Relaxed crystal structures

KNa2AsS4 (I-42m), relaxed in HSEsol:
{"group": "I-42m", "cell": {"a": 7.092, "c": 8.095}, "sites": [["K", "2a", 0, 0, 0], ["Na", "4d", 0, 0.5, 0.25], ["As", "2b", 0, 0, 0.5], ["S", "8i", 0.1781, 0.1781, 0.3504]]}

Ag2ZnGeS4 (I-42m), relaxed in HSEsol:
{"group": "I-42m", "cell": {"a": 5.298, "c": 11.916}, "sites": [["Zn", "2a", 0, 0, 0], ["Ag", "4d", 0, 0.5, 0.25], ["Ge", "2b", 0, 0, 0.5], ["S", "8i", 0.2399, 0.2399, 0.3904]]}

AgZn2GaS4 (Pmn21), relaxed in HSEsol:
{"group": "Pmn2_1", "cell": {"a": 7.754, "b": 6.58, "c": 6.314}, "sites": [["Zn", "4b", 0.251, 0.3327, 0], ["Ag", "2a", 0, 0.8406, 1.0068], ["Ga", "2a", 0, 0.1783, 0.4988], ["S", "4b", 0.2358, 0.3372, 0.3689], ["S", "2a", 0, 0.196, 0.8587], ["S", "2a", 0, 0.8455, 0.4017]]}

AgCuB2S4 (I-4), relaxed in HSEsol:
{"group": "I-4", "cell": {"a": 5.188, "c": 8.787}, "sites": [["Ag", "2a", 0, 0, 0], ["B", "2b", 0, 0, 0.5], ["Cu", "2c", 0, 0.5, 0.25], ["B", "2d", 0, 0.5, 0.75], ["S", "8g", 0.3223, 0.2605, 0.1308]]}

AgBe2BS4 (I-42m), relaxed in HSEsol:
{"group": "I-42m", "cell": {"a": 5.108, "c": 9.171}, "sites": [["Ag", "2a", 0, 0, 0], ["Be", "4d", 0, 0.5, 0.25], ["B", "2b", 0, 0, 0.5], ["S", "8i", 0.208, 0.208, 0.3697]]}

AgCuSc2S4 (P3m1), relaxed in HSEsol:
{"group": "P3m1", "cell": {"a": 3.726, "c": 12.655}, "sites": [["Sc", "1a", 0, 0, 0], ["Sc", "1a", 0, 0, 0.4707], ["Cu", "1b", "1/3", "2/3", 0.2826], ["Ag", "1b", "1/3", "2/3", 0.7661], ["S", "1b", "1/3", "2/3", 0.1048], ["S", "1c", "2/3", "1/3", 0.3515], ["S", "1b", "1/3", "2/3", 0.5754], ["S", "1c", "2/3", "1/3", 0.8837]]}

AgCuB2S4 (P2221), relaxed in HSEsol:
{"group": "P222_1", "cell": {"a": 8.781, "b": 5.201, "c": 5.182}, "sites": [["Ag", "2a", 0.8737, 0, 0], ["Cu", "2b", 0.6217, 0.5, 0], ["B", "2a", 0.3786, 0, 0], ["B", "2b", 0.1291, 0.5, 0], ["S", "2c", 0, 0.3328, 0.25], ["S", "2d", 0.5, 0.1861, 0.25], ["S", "4e", 0.7408, 0.2581, 0.678]]}

AgCuB2S4 (Pc), relaxed in HSEsol:
{"group": "Pn", "cell": {"a": 7.21, "b": 5.759, "c": 5.724, "beta": 89.63}, "sites": [["B", "2a", 0.127, 0.8031, 0], ["B", "2a", 0.8754, 0.6888, 0.5007], ["Ag", "2a", 0.1259, 0.1675, 0.5138], ["Cu", "2a", 0.8731, 0.3338, 0.0079], ["S", "2a", 0.0993, 0.7754, 0.34], ["S", "2a", 0.9138, 0.6888, 0.8408], ["S", "2a", 0.1528, 0.134, 0.9318], ["S", "2a", 0.8397, 0.3688, 0.4]]}

AgCuB2S4 (R3), relaxed in HSEsol:
{"group": "R3", "cell": {"a": 13.528, "c": 8.311}, "sites": [["B", "9b", 0.0953, -0.0467, 0.25], ["B", "9b", 0.8584, -0.0336, 0.7438], ["S", "9b", 0.1826, -0.1032, 0.1842], ["S", "9b", 0.7132, -0.0797, 0.6913], ["S", "9b", 0.8954, 0.0516, 0.2773], ["S", "9b", 0.152, 0.0366, 0.7619], ["Ag", "9b", 0.3915, 1.0215, 0.3035], ["Cu", "9b", -0.0056, 0.6233, 0.8337]]}

AgCuB2S4 (I-4), relaxed in r2SCAN:
{"group": "I-4", "cell": {"a": 5.229, "c": 8.865}, "sites": [["Ag", "2a", 0, 0, 0], ["B", "2b", 0, 0, 0.5], ["Cu", "2c", 0, 0.5, 0.25], ["B", "2d", 0, 0.5, 0.75], ["S", "8g", 0.3217, 0.2615, 0.1312]]}
